Relaxed surfaces of NaRhSn (P4/nmm)

Miller indices refer to the conventional cell with roughly a = 4.3 Å, c = 7.2 Å. A slab's termination, or an adsorbate's site, needn't be the most stable one. Unless it was free, the lattice is the bulk crystal's, which may come from another functional.

A (100) slab (4 Na, 4 Rh and 4 Sn atoms), relaxed in RPBE:
12
Lattice="4.4331 0 0 0 7.3241 0 0 0 21.4696" pbc="T T F"
Na 3.325 2.174 7.172
Sn 3.325 5.916 7.328
Rh 1.108 7.217 7.648
Rh 3.325 0 9.625
Na 1.108 4.885 9.609
Sn 1.108 1.539 9.665
Rh 1.108 0 11.845
Sn 3.325 5.785 11.804
Na 3.325 2.439 11.86
Rh 3.325 0.107 13.822
Sn 1.108 1.408 14.142
Na 1.108 5.15 14.298

A (100) slab with CO added as an adsorbate (1 C, 8 Na, 1 O, 8 Rh and 8 Sn atoms), relaxed in RPBE with the first 12 atoms held:
26
Lattice="4.4331 7.3241 0 -4.4331 7.3241 0 0 0 21.4696" pbc="T T F"
Na -1.108 2.174 5.922
Na -1.108 9.498 5.922
Sn -1.108 5.916 6.078
Sn 3.325 5.916 6.078
Rh -3.325 7.217 6.398
Rh 1.108 7.217 6.398
Na 1.108 4.885 8.359
Rh -1.108 7.324 8.375
Rh 3.325 7.324 8.375
Sn -3.325 8.863 8.415
Sn 1.108 8.863 8.415
Na 1.108 12.209 8.359
Na -1.109 2.457 10.571
Sn -1.109 5.786 10.556
Sn 3.324 5.804 10.554
Rh -3.283 7.329 10.592
Rh 1.065 7.328 10.592
Na -1.109 9.796 10.582
Rh 3.324 7.489 12.51
Rh -1.109 7.371 12.765
Sn -3.325 8.77 12.857
Sn 1.107 8.769 12.857
Na 1.148 5.207 13.079
Na 1.067 12.532 13.08
C -1.111 7.074 14.594
O -1.111 6.816 15.741
